Relaxed point defects in AgIn3P2Te2 (P-4m2)

Each is one defect in a periodic cell, named by the atoms that it adds and removes. Nearby atoms may have rearranged, and its site needn't be the most stable one. Unless it was free, the lattice is the bulk crystal's, which may come from another functional.

One interstitial In atom (Ag8In25P16Te16), relaxed in r2SCAN+rVV10 with the lattice free:
65
Lattice="-8.6353 -8.6262 -0.0569 -8.6353 8.6262 0.0569 0 25.7951 -12.5518" pbc="T T T"
Ag -13.017 25.821 -12.549
Ag -4.251 25.821 -12.549
In -8.634 28.337 -11.601
Ag -8.634 31.402 -11.564
Te -10.706 17.228 -10.943
Te -6.562 17.228 -10.944
Te -10.796 21.525 -10.911
Te -6.472 21.525 -10.911
Te -10.823 25.812 -10.878
Te -6.445 25.812 -10.878
Te -14.86 21.676 -10.804
Te -2.408 21.676 -10.804
In -15.066 19.374 -9.117
In -10.772 19.377 -9.136
In -6.496 19.377 -9.136
In -2.202 19.374 -9.117
In -10.789 23.654 -9.095
In -6.479 23.654 -9.095
In -10.841 15.187 -9.049
In -6.427 15.187 -9.049
P -8.634 10.776 -7.809
P -12.998 15.072 -7.685
P -8.634 15.079 -7.712
P -4.27 15.072 -7.685
P -12.924 19.353 -7.703
P -8.634 19.391 -7.702
P -4.344 19.353 -7.703
P -8.634 23.698 -7.685
In -8.634 8.611 -6.379
In -12.913 8.585 -6.323
In -4.355 8.585 -6.323
In -12.937 12.879 -6.326
In -8.634 12.901 -6.321
In -4.331 12.879 -6.326
In -8.634 17.234 -6.289
In -8.634 21.539 -6.269
P -10.806 4.293 -4.983
P -6.461 4.293 -4.983
P -15.093 8.574 -4.957
P -2.175 8.574 -4.957
P -10.758 8.61 -4.912
P -6.51 8.61 -4.912
P -10.787 12.891 -4.893
P -6.481 12.891 -4.893
In -10.849 2.114 -3.631
In -6.419 2.114 -3.631
In -15.113 6.43 -3.533
In -10.804 6.433 -3.532
In -6.464 6.433 -3.532
In -2.155 6.43 -3.533
In -10.772 10.744 -3.459
In -6.496 10.744 -3.459
Te -8.634 1.884 -1.977
Te -8.634 -2.417 -1.821
Te -12.944 2.144 -1.777
Te -4.324 2.144 -1.777
Te -8.634 5.988 -1.811
Te -12.955 6.554 -1.761
Te -4.313 6.554 -1.761
Te -8.634 10.547 -1.655
Ag -13.051 4.347 -0.16
Ag -4.217 4.347 -0.16
Ag -8.634 8.199 -0.169
Ag -8.634 -0.317 -0.091
Ag -8.634 -4.573 -0.045
